Relaxed structures from a DFT study of the reaction SiH2Cl2(g) + H* → SiH2Cl* + HCl(g) (exchange with a surface group; the two bonds swap partners) at a surface C atom at a step's edge on H-covered 4H-SiC(0001) with bilayer steps

They can include metastable forms and reference structures, such as a clean host or a free molecule. Learned potentials proposed many of the starting structures, and made any amorphous part.

A slab (C80Cl2H66Si81), relaxed in r2SCAN+rVV10 with the first 96 atoms held:
229
Lattice="12.2996 0 0 0 21.3035 0 0 0 25" pbc="T T F"
H 0 1.775 6
H 3.075 1.775 6
H 6.15 1.775 6
H 9.225 1.775 6
H 1.537 4.438 6
H 4.612 4.438 6
H 7.687 4.438 6
H 10.762 4.438 6
H 0 7.101 6
H 3.075 7.101 6
H 6.15 7.101 6
H 9.225 7.101 6
H 1.537 9.764 6
H 4.612 9.764 6
H 7.687 9.764 6
H 10.762 9.764 6
H 0 12.427 6
H 3.075 12.427 6
H 6.15 12.427 6
H 9.225 12.427 6
H 1.537 15.09 6
H 4.612 15.09 6
H 7.687 15.09 6
H 10.762 15.09 6
H 0 17.753 6
H 3.075 17.753 6
H 6.15 17.753 6
H 9.225 17.753 6
H 1.537 20.416 6
H 4.612 20.416 6
H 7.687 20.416 6
H 10.762 20.416 6
C 0 1.775 7.08
C 3.075 1.775 7.08
C 6.15 1.775 7.08
C 9.225 1.775 7.08
C 1.537 4.438 7.08
C 4.612 4.438 7.08
C 7.687 4.438 7.08
C 10.762 4.438 7.08
C 0 7.101 7.08
C 3.075 7.101 7.08
C 6.15 7.101 7.08
C 9.225 7.101 7.08
C 1.537 9.764 7.08
C 4.612 9.764 7.08
C 7.687 9.764 7.08
C 10.762 9.764 7.08
C 0 12.427 7.08
C 3.075 12.427 7.08
C 6.15 12.427 7.08
C 9.225 12.427 7.08
C 1.537 15.09 7.08
C 4.612 15.09 7.08
C 7.687 15.09 7.08
C 10.762 15.09 7.08
C 0 17.753 7.08
C 3.075 17.753 7.08
C 6.15 17.753 7.08
C 9.225 17.753 7.08
C 1.537 20.416 7.08
C 4.612 20.416 7.08
C 7.687 20.416 7.08
C 10.762 20.416 7.08
Si 0 0 7.707
Si 3.075 0 7.707
Si 6.15 0 7.707
Si 9.225 0 7.707
Si 1.537 2.663 7.707
Si 4.612 2.663 7.707
Si 7.687 2.663 7.707
Si 10.762 2.663 7.707
Si 0 5.326 7.707
Si 3.075 5.326 7.707
Si 6.15 5.326 7.707
Si 9.225 5.326 7.707
Si 1.537 7.989 7.707
Si 4.612 7.989 7.707
Si 7.687 7.989 7.707
Si 10.762 7.989 7.707
Si 0 10.652 7.707
Si 3.075 10.652 7.707
Si 6.15 10.652 7.707
Si 9.225 10.652 7.707
Si 1.537 13.315 7.707
Si 4.612 13.315 7.707
Si 7.687 13.315 7.707
Si 10.762 13.315 7.707
Si 0 15.978 7.707
Si 3.075 15.978 7.707
Si 6.15 15.978 7.707
Si 9.225 15.978 7.707
Si 1.537 18.641 7.707
Si 4.612 18.641 7.707
Si 7.687 18.641 7.707
Si 10.762 18.641 7.707
C 0 0.007 9.546
C 3.075 0.007 9.546
C 6.15 0.007 9.546
C 9.225 0.007 9.546
C 4.612 2.65 9.578
C 7.687 2.65 9.578
C 1.538 2.65 9.578
C 10.762 2.65 9.578
C 0 5.298 9.601
C 3.075 5.298 9.601
C 6.15 5.297 9.6
C 9.225 5.298 9.601
C 1.537 7.969 9.603
C 4.612 7.968 9.602
C 7.687 7.969 9.602
C 10.762 7.969 9.603
C 0 10.645 9.609
C 3.075 10.644 9.609
C 6.15 10.644 9.608
C 9.225 10.644 9.608
C 1.538 13.32 9.595
C 4.613 13.321 9.596
C 7.687 13.32 9.596
C 10.763 13.321 9.594
C 0 15.994 9.601
C 3.075 15.995 9.599
C 6.15 15.995 9.599
C 9.224 15.994 9.601
C 1.537 18.677 9.65
C 4.612 18.677 9.65
C 7.687 18.677 9.65
C 10.762 18.677 9.65
Si 0 1.757 10.172
Si 3.075 1.757 10.172
Si 6.15 1.757 10.172
Si 9.225 1.757 10.172
Si 1.537 4.401 10.23
Si 4.612 4.401 10.23
Si 7.687 4.401 10.23
Si 10.762 4.401 10.23
Si 0 7.067 10.234
Si 3.075 7.067 10.234
Si 6.15 7.066 10.231
Si 9.225 7.067 10.234
Si 1.537 9.745 10.244
Si 4.613 9.745 10.243
Si 7.687 9.745 10.243
Si 10.762 9.745 10.244
Si 0 12.429 10.206
Si 3.075 12.429 10.208
Si 6.15 12.428 10.207
Si 9.226 12.428 10.206
Si 1.538 15.1 10.214
Si 4.612 15.102 10.213
Si 7.687 15.1 10.216
Si 10.762 15.1 10.214
Si 0 17.771 10.245
Si 3.075 17.771 10.244
Si 6.15 17.771 10.245
Si 9.225 17.771 10.245
Si 1.537 20.497 10.257
Si 4.612 20.497 10.257
Si 7.687 20.497 10.257
Si 10.762 20.497 10.257
H 0 12.463 11.698
H 3.075 12.462 11.699
H 6.149 12.457 11.699
H 9.232 12.459 11.696
H 1.54 15.092 11.705
H 4.612 15.102 11.701
H 7.685 15.092 11.707
H 10.761 15.091 11.705
H 0 17.736 11.737
H 3.075 17.733 11.736
H 6.15 17.734 11.736
H 9.225 17.736 11.737
C 0 1.589 12.048
C 3.075 1.589 12.048
C 6.15 1.589 12.048
C 9.225 1.589 12.048
C 1.537 4.295 12.117
C 4.612 4.295 12.117
C 7.687 4.295 12.117
C 10.762 4.295 12.117
C 0 6.994 12.122
C 3.075 6.994 12.122
C 6.149 6.992 12.118
C 9.224 6.995 12.122
C 1.537 9.638 12.12
C 4.613 9.637 12.119
C 7.686 9.638 12.119
C 10.761 9.638 12.12
Si 1.537 0.521 12.347
Si 4.612 0.521 12.347
Si 7.687 0.521 12.347
Si 10.762 0.521 12.347
H 1.537 10.653 12.541
H 4.61 10.655 12.536
H 7.689 10.653 12.541
H 10.759 10.653 12.543
Si 0 3.365 12.719
Si 3.075 3.365 12.719
Si 6.15 3.365 12.719
Si 9.225 3.365 12.719
Si 1.537 6.087 12.734
Si 4.613 6.087 12.733
Si 7.687 6.087 12.733
Si 10.762 6.088 12.734
Si 3.075 8.772 12.75
Si 6.15 8.768 12.746
Si -0.001 8.772 12.75
Si 9.223 8.773 12.75
H 1.537 21.204 13.699
H 4.612 21.204 13.699
H 7.687 21.204 13.699
H 10.762 21.204 13.699
H 0 3.352 14.209
H 3.075 3.352 14.209
H 6.15 3.352 14.209
H 9.225 3.352 14.209
H 1.537 6.095 14.226
H 4.615 6.096 14.225
H 7.685 6.096 14.225
H 10.762 6.095 14.226
H 0 8.774 14.241
H 3.077 8.777 14.241
H 6.152 8.752 14.237
H 9.222 8.777 14.241
Cl 4.755 13.779 14.411
Cl 7.978 12.867 14.453
H 5.733 11.111 14.776
Si 6.113 12.473 15.191
H 6.146 12.634 16.653

A slab (C80Cl2H66Si81), relaxed in r2SCAN+rVV10 with the first 96 atoms held:
229
Lattice="12.2996 0 0 0 21.3035 0 0 0 25" pbc="T T F"
H 0 1.775 6
H 3.075 1.775 6
H 6.15 1.775 6
H 9.225 1.775 6
H 1.537 4.438 6
H 4.612 4.438 6
H 7.687 4.438 6
H 10.762 4.438 6
H 0 7.101 6
H 3.075 7.101 6
H 6.15 7.101 6
H 9.225 7.101 6
H 1.537 9.764 6
H 4.612 9.764 6
H 7.687 9.764 6
H 10.762 9.764 6
H 0 12.427 6
H 3.075 12.427 6
H 6.15 12.427 6
H 9.225 12.427 6
H 1.537 15.09 6
H 4.612 15.09 6
H 7.687 15.09 6
H 10.762 15.09 6
H 0 17.753 6
H 3.075 17.753 6
H 6.15 17.753 6
H 9.225 17.753 6
H 1.537 20.416 6
H 4.612 20.416 6
H 7.687 20.416 6
H 10.762 20.416 6
C 0 1.775 7.08
C 3.075 1.775 7.08
C 6.15 1.775 7.08
C 9.225 1.775 7.08
C 1.537 4.438 7.08
C 4.612 4.438 7.08
C 7.687 4.438 7.08
C 10.762 4.438 7.08
C 0 7.101 7.08
C 3.075 7.101 7.08
C 6.15 7.101 7.08
C 9.225 7.101 7.08
C 1.537 9.764 7.08
C 4.612 9.764 7.08
C 7.687 9.764 7.08
C 10.762 9.764 7.08
C 0 12.427 7.08
C 3.075 12.427 7.08
C 6.15 12.427 7.08
C 9.225 12.427 7.08
C 1.537 15.09 7.08
C 4.612 15.09 7.08
C 7.687 15.09 7.08
C 10.762 15.09 7.08
C 0 17.753 7.08
C 3.075 17.753 7.08
C 6.15 17.753 7.08
C 9.225 17.753 7.08
C 1.537 20.416 7.08
C 4.612 20.416 7.08
C 7.687 20.416 7.08
C 10.762 20.416 7.08
Si 0 0 7.707
Si 3.075 0 7.707
Si 6.15 0 7.707
Si 9.225 0 7.707
Si 1.537 2.663 7.707
Si 4.612 2.663 7.707
Si 7.687 2.663 7.707
Si 10.762 2.663 7.707
Si 0 5.326 7.707
Si 3.075 5.326 7.707
Si 6.15 5.326 7.707
Si 9.225 5.326 7.707
Si 1.537 7.989 7.707
Si 4.612 7.989 7.707
Si 7.687 7.989 7.707
Si 10.762 7.989 7.707
Si 0 10.652 7.707
Si 3.075 10.652 7.707
Si 6.15 10.652 7.707
Si 9.225 10.652 7.707
Si 1.537 13.315 7.707
Si 4.612 13.315 7.707
Si 7.687 13.315 7.707
Si 10.762 13.315 7.707
Si 0 15.978 7.707
Si 3.075 15.978 7.707
Si 6.15 15.978 7.707
Si 9.225 15.978 7.707
Si 1.537 18.641 7.707
Si 4.612 18.641 7.707
Si 7.687 18.641 7.707
Si 10.762 18.641 7.707
C 0 0.007 9.546
C 3.075 0.007 9.546
C 6.15 0.007 9.546
C 9.225 0.007 9.546
C 1.538 2.65 9.578
C 4.613 2.65 9.578
C 7.687 2.65 9.578
C 10.762 2.65 9.578
C 0 5.298 9.601
C 3.075 5.297 9.601
C 6.15 5.298 9.601
C 9.225 5.298 9.601
C 1.538 7.968 9.602
C 4.613 7.968 9.602
C 7.688 7.969 9.603
C 10.762 7.969 9.603
C 0 10.643 9.607
C 3.075 10.644 9.608
C 6.15 10.644 9.608
C 9.225 10.644 9.609
C 1.537 13.32 9.595
C 4.612 13.32 9.596
C 7.687 13.321 9.596
C 10.762 13.321 9.593
C 0 15.994 9.6
C 3.075 15.994 9.6
C 6.15 15.994 9.6
C 9.225 15.994 9.601
C 1.537 18.677 9.65
C 4.612 18.677 9.65
C 7.687 18.677 9.65
C 10.762 18.677 9.65
Si 0 1.757 10.172
Si 3.075 1.757 10.172
Si 6.15 1.757 10.172
Si 9.225 1.757 10.172
Si 1.537 4.402 10.23
Si 4.613 4.401 10.23
Si 7.688 4.402 10.23
Si 10.762 4.402 10.23
Si 0 7.067 10.234
Si 3.075 7.066 10.233
Si 6.15 7.067 10.234
Si 9.225 7.067 10.234
Si 1.537 9.744 10.243
Si 4.613 9.744 10.242
Si 7.688 9.745 10.244
Si 10.763 9.745 10.245
Si 3.074 12.428 10.207
Si 6.15 12.428 10.206
Si 9.225 12.428 10.206
Si 12.298 12.427 10.204
Si 1.537 15.1 10.214
Si 4.612 15.1 10.214
Si 7.687 15.1 10.214
Si 10.762 15.099 10.214
Si 0 17.772 10.245
Si 3.075 17.772 10.245
Si 6.15 17.772 10.244
Si 9.225 17.772 10.245
Si 1.538 20.497 10.258
Si 4.612 20.497 10.258
Si 7.687 20.497 10.258
Si 10.762 20.497 10.258
H 3.073 12.46 11.701
H 6.149 12.463 11.699
H 9.227 12.464 11.698
H 12.293 12.46 11.692
H 1.537 15.092 11.705
H 4.611 15.091 11.705
H 7.687 15.093 11.705
H 10.764 15.09 11.705
H 0 17.735 11.737
H 3.075 17.735 11.736
H 6.15 17.735 11.736
H 9.225 17.736 11.736
C 0 1.589 12.048
C 3.075 1.589 12.048
C 6.15 1.589 12.048
C 9.225 1.589 12.048
C 1.538 4.296 12.117
C 4.613 4.296 12.117
C 7.688 4.296 12.117
C 10.762 4.296 12.117
C 0.001 6.995 12.122
C 3.075 6.993 12.119
C 6.15 6.995 12.122
C 9.225 6.995 12.122
C 1.539 9.638 12.118
C 4.613 9.637 12.117
C 7.688 9.638 12.12
C 10.763 9.639 12.12
Si 1.538 0.521 12.347
Si 4.613 0.521 12.347
Si 7.687 0.521 12.347
Si 10.762 0.521 12.347
H 1.532 10.655 12.534
H 4.613 10.653 12.536
H 7.689 10.653 12.541
H 10.767 10.653 12.544
Si 0 3.365 12.719
Si 3.075 3.365 12.719
Si 6.15 3.366 12.719
Si 9.225 3.365 12.719
Si 1.538 6.088 12.734
Si 4.612 6.088 12.734
Si 7.688 6.088 12.735
Si 10.763 6.088 12.735
Si 3.076 8.77 12.747
Si 0.001 8.774 12.752
Si 6.15 8.772 12.75
Si 9.226 8.772 12.751
H 1.538 21.204 13.699
H 4.613 21.204 13.699
H 7.687 21.205 13.699
H 10.762 21.204 13.699
H 0 3.353 14.209
H 3.075 3.352 14.209
H 6.15 3.353 14.209
H 9.225 3.352 14.21
H 1.54 6.096 14.226
H 4.611 6.096 14.225
H 7.688 6.095 14.226
H 10.762 6.095 14.226
H 0.004 8.776 14.242
H 3.077 8.766 14.237
H 6.148 8.779 14.241
H 9.225 8.775 14.241
H 3.327 11.512 14.53
Cl 0.659 12.555 14.551
Si 2.34 11.94 15.541
H 2.826 13.058 16.365
Cl 1.899 10.364 16.748

A slab (C80Cl2H66Si81), relaxed in r2SCAN+rVV10 with the first 96 atoms held:
229
Lattice="12.2996 0 0 0 21.3035 0 0 0 25" pbc="T T F"
H 0 1.775 6
H 3.075 1.775 6
H 6.15 1.775 6
H 9.225 1.775 6
H 1.537 4.438 6
H 4.612 4.438 6
H 7.687 4.438 6
H 10.762 4.438 6
H 0 7.101 6
H 3.075 7.101 6
H 6.15 7.101 6
H 9.225 7.101 6
H 1.537 9.764 6
H 4.612 9.764 6
H 7.687 9.764 6
H 10.762 9.764 6
H 0 12.427 6
H 3.075 12.427 6
H 6.15 12.427 6
H 9.225 12.427 6
H 1.537 15.09 6
H 4.612 15.09 6
H 7.687 15.09 6
H 10.762 15.09 6
H 0 17.753 6
H 3.075 17.753 6
H 6.15 17.753 6
H 9.225 17.753 6
H 1.537 20.416 6
H 4.612 20.416 6
H 7.687 20.416 6
H 10.762 20.416 6
C 0 1.775 7.08
C 3.075 1.775 7.08
C 6.15 1.775 7.08
C 9.225 1.775 7.08
C 1.537 4.438 7.08
C 4.612 4.438 7.08
C 7.687 4.438 7.08
C 10.762 4.438 7.08
C 0 7.101 7.08
C 3.075 7.101 7.08
C 6.15 7.101 7.08
C 9.225 7.101 7.08
C 1.537 9.764 7.08
C 4.612 9.764 7.08
C 7.687 9.764 7.08
C 10.762 9.764 7.08
C 0 12.427 7.08
C 3.075 12.427 7.08
C 6.15 12.427 7.08
C 9.225 12.427 7.08
C 1.537 15.09 7.08
C 4.612 15.09 7.08
C 7.687 15.09 7.08
C 10.762 15.09 7.08
C 0 17.753 7.08
C 3.075 17.753 7.08
C 6.15 17.753 7.08
C 9.225 17.753 7.08
C 1.537 20.416 7.08
C 4.612 20.416 7.08
C 7.687 20.416 7.08
C 10.762 20.416 7.08
Si 0 0 7.707
Si 3.075 0 7.707
Si 6.15 0 7.707
Si 9.225 0 7.707
Si 1.537 2.663 7.707
Si 4.612 2.663 7.707
Si 7.687 2.663 7.707
Si 10.762 2.663 7.707
Si 0 5.326 7.707
Si 3.075 5.326 7.707
Si 6.15 5.326 7.707
Si 9.225 5.326 7.707
Si 1.537 7.989 7.707
Si 4.612 7.989 7.707
Si 7.687 7.989 7.707
Si 10.762 7.989 7.707
Si 0 10.652 7.707
Si 3.075 10.652 7.707
Si 6.15 10.652 7.707
Si 9.225 10.652 7.707
Si 1.537 13.315 7.707
Si 4.612 13.315 7.707
Si 7.687 13.315 7.707
Si 10.762 13.315 7.707
Si 0 15.978 7.707
Si 3.075 15.978 7.707
Si 6.15 15.978 7.707
Si 9.225 15.978 7.707
Si 1.537 18.641 7.707
Si 4.612 18.641 7.707
Si 7.687 18.641 7.707
Si 10.762 18.641 7.707
C 0 0.007 9.546
C 3.075 0.006 9.546
C 6.15 0.007 9.546
C 9.225 0.006 9.546
C 1.538 2.65 9.578
C 4.612 2.65 9.578
C 7.687 2.65 9.578
C 10.762 2.65 9.579
C 0 5.298 9.601
C 3.075 5.297 9.601
C 6.15 5.298 9.601
C 9.225 5.297 9.601
C 1.537 7.969 9.603
C 4.612 7.969 9.602
C 7.688 7.969 9.603
C 10.762 7.968 9.603
C 0 10.644 9.609
C 3.075 10.645 9.609
C 6.15 10.644 9.608
C 9.225 10.644 9.609
C 1.538 13.321 9.595
C 4.612 13.321 9.595
C 7.687 13.321 9.596
C 10.762 13.321 9.596
C 0 15.995 9.6
C 3.075 15.995 9.6
C 6.15 15.994 9.6
C 9.224 15.994 9.6
C 1.537 18.677 9.65
C 4.612 18.677 9.65
C 7.687 18.677 9.65
C 10.762 18.677 9.65
Si 0 1.757 10.172
Si 3.075 1.757 10.172
Si 6.15 1.757 10.172
Si 9.225 1.757 10.172
Si 1.538 4.401 10.23
Si 4.612 4.401 10.23
Si 7.687 4.401 10.23
Si 10.762 4.401 10.231
Si 0 7.066 10.235
Si 3.075 7.067 10.233
Si 6.15 7.067 10.233
Si 9.225 7.067 10.234
Si 1.538 9.744 10.244
Si 4.612 9.745 10.243
Si 7.687 9.744 10.244
Si 10.762 9.744 10.244
Si 0 12.428 10.206
Si 3.075 12.429 10.207
Si 6.15 12.428 10.206
Si 9.225 12.428 10.206
Si 1.537 15.101 10.214
Si 4.613 15.101 10.214
Si 7.687 15.101 10.214
Si 10.762 15.101 10.214
Si 0 17.772 10.245
Si 3.075 17.772 10.245
Si 6.15 17.772 10.244
Si 9.225 17.772 10.244
Si 1.537 20.497 10.258
Si 4.612 20.497 10.258
Si 7.687 20.497 10.258
Si 10.762 20.497 10.257
H 0 12.463 11.698
H 3.075 12.463 11.699
H 6.15 12.463 11.698
H 9.224 12.463 11.698
H 1.537 15.092 11.704
H 4.613 15.093 11.704
H 7.687 15.092 11.705
H 10.762 15.093 11.704
H 0 17.735 11.737
H 3.075 17.735 11.736
H 6.15 17.735 11.736
H 9.224 17.735 11.736
C 0 1.589 12.048
C 3.075 1.588 12.047
C 6.15 1.589 12.049
C 9.225 1.589 12.048
C 1.538 4.294 12.116
C 4.612 4.295 12.117
C 7.687 4.295 12.118
C 10.762 4.295 12.118
C 0.001 6.993 12.122
C 3.075 6.994 12.12
C 6.15 6.994 12.119
C 9.225 6.994 12.122
C 1.538 9.637 12.12
C 4.613 9.637 12.118
C 7.688 9.637 12.12
C 10.763 9.637 12.12
Si 1.538 0.521 12.347
Si 4.612 0.521 12.347
Si 7.687 0.521 12.347
Si 10.763 0.521 12.347
H 1.538 10.651 12.543
H 4.613 10.652 12.541
H 7.688 10.652 12.542
H 10.762 10.652 12.542
Si 0.001 3.365 12.72
Si 3.074 3.364 12.719
Si 6.149 3.365 12.72
Si 9.225 3.365 12.72
Si 1.538 6.085 12.735
Si 4.613 6.087 12.731
Si 7.687 6.087 12.734
Si 10.763 6.087 12.736
Si 3.076 8.77 12.749
Si 6.15 8.77 12.748
Si 0 8.77 12.751
Si 9.225 8.771 12.751
H 1.538 21.203 13.698
H 4.612 21.203 13.699
H 7.687 21.205 13.699
H 10.763 21.201 13.697
H 3.073 3.347 14.208
H 0.002 3.353 14.21
H 6.148 3.354 14.211
H 9.224 3.352 14.21
H 1.542 6.09 14.225
H 4.617 6.098 14.221
H 7.683 6.097 14.226
H 10.763 6.095 14.227
H 0 8.775 14.241
H 3.078 8.774 14.239
H 6.148 8.772 14.239
H 9.225 8.774 14.241
H 4.461 7.619 16.397
Cl 3.52 4.957 16.935
Cl 1.653 7.732 17
Si 3.516 6.961 17.316
H 3.867 7.166 18.732

A slab (C80ClH65Si81), relaxed in r2SCAN+rVV10 with the first 96 atoms held:
227
Lattice="12.2996 0 0 0 21.3035 0 0 0 25" pbc="T T F"
H 0 1.775 6
H 3.075 1.775 6
H 6.15 1.775 6
H 9.225 1.775 6
H 1.537 4.438 6
H 4.612 4.438 6
H 7.687 4.438 6
H 10.762 4.438 6
H 0 7.101 6
H 3.075 7.101 6
H 6.15 7.101 6
H 9.225 7.101 6
H 1.537 9.764 6
H 4.612 9.764 6
H 7.687 9.764 6
H 10.762 9.764 6
H 0 12.427 6
H 3.075 12.427 6
H 6.15 12.427 6
H 9.225 12.427 6
H 1.537 15.09 6
H 4.612 15.09 6
H 7.687 15.09 6
H 10.762 15.09 6
H 0 17.753 6
H 3.075 17.753 6
H 6.15 17.753 6
H 9.225 17.753 6
H 1.537 20.416 6
H 4.612 20.416 6
H 7.687 20.416 6
H 10.762 20.416 6
C 0 1.775 7.08
C 3.075 1.775 7.08
C 6.15 1.775 7.08
C 9.225 1.775 7.08
C 1.537 4.438 7.08
C 4.612 4.438 7.08
C 7.687 4.438 7.08
C 10.762 4.438 7.08
C 0 7.101 7.08
C 3.075 7.101 7.08
C 6.15 7.101 7.08
C 9.225 7.101 7.08
C 1.537 9.764 7.08
C 4.612 9.764 7.08
C 7.687 9.764 7.08
C 10.762 9.764 7.08
C 0 12.427 7.08
C 3.075 12.427 7.08
C 6.15 12.427 7.08
C 9.225 12.427 7.08
C 1.537 15.09 7.08
C 4.612 15.09 7.08
C 7.687 15.09 7.08
C 10.762 15.09 7.08
C 0 17.753 7.08
C 3.075 17.753 7.08
C 6.15 17.753 7.08
C 9.225 17.753 7.08
C 1.537 20.416 7.08
C 4.612 20.416 7.08
C 7.687 20.416 7.08
C 10.762 20.416 7.08
Si 0 0 7.707
Si 3.075 0 7.707
Si 6.15 0 7.707
Si 9.225 0 7.707
Si 1.537 2.663 7.707
Si 4.612 2.663 7.707
Si 7.687 2.663 7.707
Si 10.762 2.663 7.707
Si 0 5.326 7.707
Si 3.075 5.326 7.707
Si 6.15 5.326 7.707
Si 9.225 5.326 7.707
Si 1.537 7.989 7.707
Si 4.612 7.989 7.707
Si 7.687 7.989 7.707
Si 10.762 7.989 7.707
Si 0 10.652 7.707
Si 3.075 10.652 7.707
Si 6.15 10.652 7.707
Si 9.225 10.652 7.707
Si 1.537 13.315 7.707
Si 4.612 13.315 7.707
Si 7.687 13.315 7.707
Si 10.762 13.315 7.707
Si 0 15.978 7.707
Si 3.075 15.978 7.707
Si 6.15 15.978 7.707
Si 9.225 15.978 7.707
Si 1.537 18.641 7.707
Si 4.612 18.641 7.707
Si 7.687 18.641 7.707
Si 10.762 18.641 7.707
C 0.001 0.006 9.546
C 3.075 0.006 9.546
C 6.15 0.006 9.546
C 9.225 0.006 9.546
C 1.538 2.649 9.578
C 4.613 2.648 9.578
C 7.687 2.65 9.578
C 10.763 2.648 9.578
C 0.001 5.296 9.6
C 3.077 5.297 9.595
C 6.148 5.299 9.599
C 9.225 5.296 9.6
C 1.537 7.966 9.6
C 4.613 7.991 9.623
C 7.688 7.966 9.6
C 10.763 7.967 9.602
C 0.001 10.643 9.61
C 3.072 10.645 9.616
C 6.151 10.643 9.615
C 9.224 10.643 9.61
C 1.526 13.328 9.577
C 4.612 13.313 9.615
C 7.698 13.327 9.579
C 10.762 13.321 9.595
C -0.001 15.996 9.6
C 3.075 15.992 9.6
C 6.149 15.993 9.6
C 9.226 15.996 9.6
C 1.538 18.676 9.649
C 4.612 18.676 9.649
C 7.687 18.676 9.649
C 10.762 18.678 9.649
Si 0.001 1.756 10.172
Si 3.075 1.756 10.172
Si 6.15 1.755 10.172
Si 9.225 1.756 10.172
Si 1.539 4.401 10.228
Si 4.613 4.4 10.227
Si 7.687 4.401 10.229
Si 10.763 4.399 10.229
Si 0.001 7.065 10.233
Si 3.077 7.066 10.226
Si 6.149 7.069 10.231
Si 9.226 7.064 10.233
Si 1.537 9.74 10.248
Si 7.689 9.738 10.244
Si 10.763 9.743 10.245
Si 0 12.43 10.203
Si 3.045 12.432 10.196
Si 6.177 12.428 10.189
Si 9.226 12.429 10.203
Si 1.535 15.1 10.21
Si 4.612 15.1 10.22
Si 7.689 15.101 10.21
Si 10.762 15.101 10.215
Si 0 17.773 10.245
Si 3.075 17.771 10.245
Si 6.15 17.771 10.244
Si 9.225 17.772 10.244
Si 4.61 9.778 10.295
Si 1.538 20.496 10.258
Si 4.612 20.496 10.258
Si 7.687 20.496 10.257
Si 10.762 20.497 10.257
H 0.009 12.469 11.695
H 2.912 12.469 11.67
H 6.309 12.452 11.667
H 9.214 12.467 11.695
H 1.537 15.08 11.7
H 4.611 15.104 11.71
H 7.687 15.08 11.7
H 10.762 15.093 11.705
H 0 17.737 11.736
H 3.074 17.734 11.736
H 6.151 17.734 11.736
H 9.225 17.736 11.736
C 0.001 1.587 12.048
C 3.075 1.586 12.047
C 6.15 1.586 12.048
C 9.225 1.587 12.047
C 1.54 4.292 12.114
C 4.613 4.289 12.114
C 7.687 4.292 12.115
C 10.763 4.291 12.116
C 0.001 6.988 12.12
C 3.081 6.983 12.099
C 6.148 6.986 12.114
C 9.227 6.987 12.12
C 1.541 9.621 12.123
C 7.687 9.621 12.119
C 10.763 9.633 12.12
C 4.61 9.718 12.226
Si 1.538 0.519 12.347
Si 4.613 0.518 12.347
Si 7.688 0.518 12.347
Si 10.762 0.519 12.347
H 7.7 10.635 12.54
H 10.763 10.646 12.547
H 1.543 10.632 12.553
Si 0.002 3.362 12.718
Si 3.075 3.361 12.718
Si 6.15 3.362 12.718
Si 9.226 3.363 12.718
Si 1.542 6.084 12.728
Si 4.611 6.079 12.726
Si 7.688 6.083 12.732
Si 10.765 6.081 12.734
Si 9.229 8.761 12.75
Si 3.066 8.74 12.765
Si 6.158 8.748 12.764
Si -0.001 8.763 12.753
H 4.587 12.567 12.773
Si 4.735 11.237 13.36
H 1.538 21.202 13.698
H 4.612 21.201 13.698
H 7.689 21.201 13.698
H 10.761 21.202 13.699
H 6.032 11.188 14.075
H 0.003 3.352 14.208
H 3.076 3.351 14.208
H 6.15 3.352 14.208
H 9.225 3.352 14.208
H 1.554 6.098 14.219
H 4.605 6.098 14.217
H 7.683 6.094 14.223
H 10.764 6.089 14.225
H 3.04 8.603 14.24
H 9.225 8.768 14.24
H 12.296 8.767 14.242
H 6.177 8.697 14.253
Cl 3.299 11.269 14.857
